Relaxed structures: I4/mmm In(101) on P-3m1 PtTe2(0001)

13 cells of In(101) on 9 of PtTe2(0001), with [2-1-2] along [11-20]; the film is strained by +1.7% and +1.1% in the plane and −2.3% along its normal. The learned potential PET-MAD placed the film on the substrate, for up to three pairs of terminations. DFT then relaxed up to 6 Å on each side of the interface, with the rest of the substrate held and the rest of the film rigid, and the same atoms of each slab alone.

The interface (In65Pt27Te54), relaxed in r2SCAN+rVV10:
146
Lattice="12.1273 0 0 -6.0636 10.5025 0 0 0 40.32" pbc="T T F"
Te 2.017 1.163 6.814
Te 6.059 1.163 6.814
Te 10.102 1.163 6.814
Te -0.004 4.663 6.814
Te 4.038 4.663 6.814
Te 8.081 4.663 6.814
Te -2.026 8.164 6.814
Te 2.017 8.164 6.814
Te 6.059 8.164 6.814
Pt 2.018 3.496 8.196
Pt 6.06 3.496 8.196
Pt 10.103 3.496 8.196
Pt -0.003 6.997 8.196
Pt 4.039 6.997 8.196
Pt 8.082 6.997 8.196
Pt -2.025 10.498 8.196
Pt 2.018 10.498 8.196
Pt 6.06 10.498 8.196
Te -0.004 2.33 9.555
Te 4.038 2.33 9.555
Te 8.08 2.33 9.555
Te -2.026 5.831 9.555
Te 2.017 5.831 9.555
Te 6.059 5.831 9.555
Te -4.047 9.332 9.555
Te -0.004 9.332 9.555
Te 4.038 9.332 9.555
Te 2.021 1.167 12.204
Te 6.064 1.167 12.204
Te 10.106 1.167 12.204
Te 0 4.668 12.204
Te 4.042 4.668 12.204
Te 8.085 4.668 12.204
Te -2.021 8.169 12.204
Te 2.021 8.169 12.204
Te 6.064 8.169 12.204
Pt 0 0 13.567
Pt 4.042 0 13.567
Pt 8.085 0 13.567
Pt -2.021 3.501 13.567
Pt 2.021 3.501 13.567
Pt 6.064 3.501 13.567
Pt -4.042 7.002 13.567
Pt 0 7.002 13.567
Pt 4.042 7.002 13.567
Te 0 2.334 14.93
Te 4.042 2.334 14.93
Te 8.085 2.334 14.93
Te -2.021 5.835 14.93
Te 2.021 5.835 14.93
Te 6.064 5.835 14.93
Te -4.042 9.336 14.93
Te 0 9.336 14.93
Te 4.042 9.336 14.93
Te 2.027 1.173 17.521
Te 6.045 1.156 17.501
Te 10.098 1.17 17.488
Te 0.026 4.657 17.489
Te 4.054 4.671 17.5
Te 8.09 4.668 17.456
Te -2.013 8.166 17.498
Te 2.021 8.168 17.51
Te 6.069 8.197 17.498
Pt -0.009 0.016 18.844
Pt 8.076 0 18.84
Pt -2.013 3.51 18.817
Pt 6.074 3.496 18.825
Pt 0.008 6.995 18.842
Pt 4.049 7.013 18.838
Pt 8.079 7.001 18.819
Pt 2.039 3.51 18.852
Pt -2.026 10.495 18.853
Te 8.096 2.348 20.2
Te -2.025 5.835 20.199
Te 6.073 5.829 20.204
Te 0.001 2.34 20.267
Te 4.052 2.336 20.291
Te 2.027 5.836 20.267
Te -4.041 9.324 20.281
Te -0.002 9.342 20.275
Te 4.048 9.34 20.26
In 2.099 1.172 22.902
In 5.372 0.55 22.995
In 1.105 4.318 23.034
In -2.721 8.37 23.034
In 5.926 9.238 23.016
In 10.763 1.817 23.102
In 4.427 3.951 23.066
In 3.544 7.006 23.111
In 0.336 7.536 23.129
In 2.423 10.099 23.132
In 7.56 2.955 23.181
In -2.058 5.031 23.193
In 6.977 6.18 23.167
In 0.294 0.72 25.72
In 2.639 3.128 25.702
In 0.657 9.619 25.736
In -2.543 10.429 25.661
In 9.064 1.539 25.811
In 5.801 2.374 25.775
In -0.593 3.879 25.814
In 5.02 5.621 25.807
In 1.756 6.322 25.772
In -1.527 7.127 25.789
In 7.342 8.037 25.793
In 4.02 8.842 25.771
In 8.247 4.761 25.877
In 10.654 0.128 28.371
In 7.389 0.936 28.371
In 4.124 1.744 28.371
In 0.859 2.552 28.371
In 9.721 3.36 28.371
In 6.456 4.168 28.371
In 3.191 4.976 28.371
In -0.074 5.783 28.371
In -3.339 6.591 28.371
In 5.523 7.399 28.371
In 2.258 8.207 28.371
In -1.007 9.015 28.371
In -4.272 9.823 28.371
In 5.548 0.401 30.937
In 2.283 1.209 30.937
In -0.982 2.017 30.937
In 7.88 2.825 30.937
In 4.615 3.633 30.937
In 1.35 4.441 30.937
In -1.915 5.249 30.937
In 6.948 6.057 30.937
In 3.682 6.864 30.937
In 0.417 7.672 30.937
In -2.848 8.48 30.937
In 6.015 9.288 30.937
In 2.75 10.096 30.937
In 0.424 0.679 33.594
In 9.286 1.487 33.594
In 6.021 2.295 33.594
In 2.756 3.103 33.594
In -0.509 3.911 33.594
In 8.353 4.719 33.594
In 5.088 5.527 33.594
In 1.823 6.335 33.594
In -1.442 7.143 33.594
In 7.421 7.95 33.594
In 4.156 8.758 33.594
In 0.89 9.566 33.594
In -2.375 10.374 33.594

The strained slab of I4/mmm In(101) alone (In65), relaxed in r2SCAN+rVV10:
65
Lattice="12.1273 0 0 -6.0636 10.5025 0 0 0 24" pbc="T T F"
In 5.431 0.423 6.783
In 2.174 1.241 6.79
In -1.09 2.044 6.785
In 7.765 2.839 6.785
In 4.508 3.664 6.787
In 1.243 4.466 6.787
In -2.027 5.271 6.78
In 6.838 6.076 6.786
In 3.567 6.896 6.785
In 0.306 7.7 6.788
In -2.956 8.5 6.784
In 5.912 9.312 6.795
In 2.646 10.123 6.785
In 0.313 0.694 9.443
In 9.174 1.504 9.444
In 5.901 2.314 9.443
In 2.639 3.123 9.447
In -0.623 3.929 9.439
In 8.242 4.731 9.439
In 4.972 5.545 9.442
In 1.711 6.359 9.441
In -1.554 7.153 9.441
In 7.313 7.96 9.444
In 4.05 8.771 9.443
In 0.782 9.59 9.441
In -2.487 10.386 9.441
In 10.554 0.167 11.996
In 7.289 0.975 11.996
In 4.024 1.783 11.996
In 0.758 2.591 11.996
In 9.621 3.398 11.996
In 6.356 4.206 11.996
In 3.091 5.014 11.996
In -0.174 5.822 11.996
In -3.439 6.63 11.996
In 5.423 7.438 11.996
In 2.158 8.246 11.996
In -1.107 9.054 11.996
In -4.372 9.861 11.996
In 5.448 0.44 14.562
In 2.183 1.248 14.562
In -1.082 2.056 14.562
In 7.78 2.864 14.562
In 4.515 3.671 14.562
In 1.25 4.479 14.562
In -2.015 5.287 14.562
In 6.847 6.095 14.562
In 3.582 6.903 14.562
In 0.317 7.711 14.562
In -2.948 8.519 14.562
In 5.914 9.327 14.562
In 2.649 10.135 14.562
In 0.324 0.718 17.22
In 9.186 1.526 17.22
In 5.921 2.334 17.22
In 2.656 3.142 17.22
In -0.609 3.95 17.22
In 8.253 4.758 17.22
In 4.988 5.565 17.22
In 1.723 6.373 17.22
In -1.542 7.181 17.22
In 7.32 7.989 17.22
In 4.055 8.797 17.22
In 0.79 9.605 17.22
In -2.475 10.413 17.22
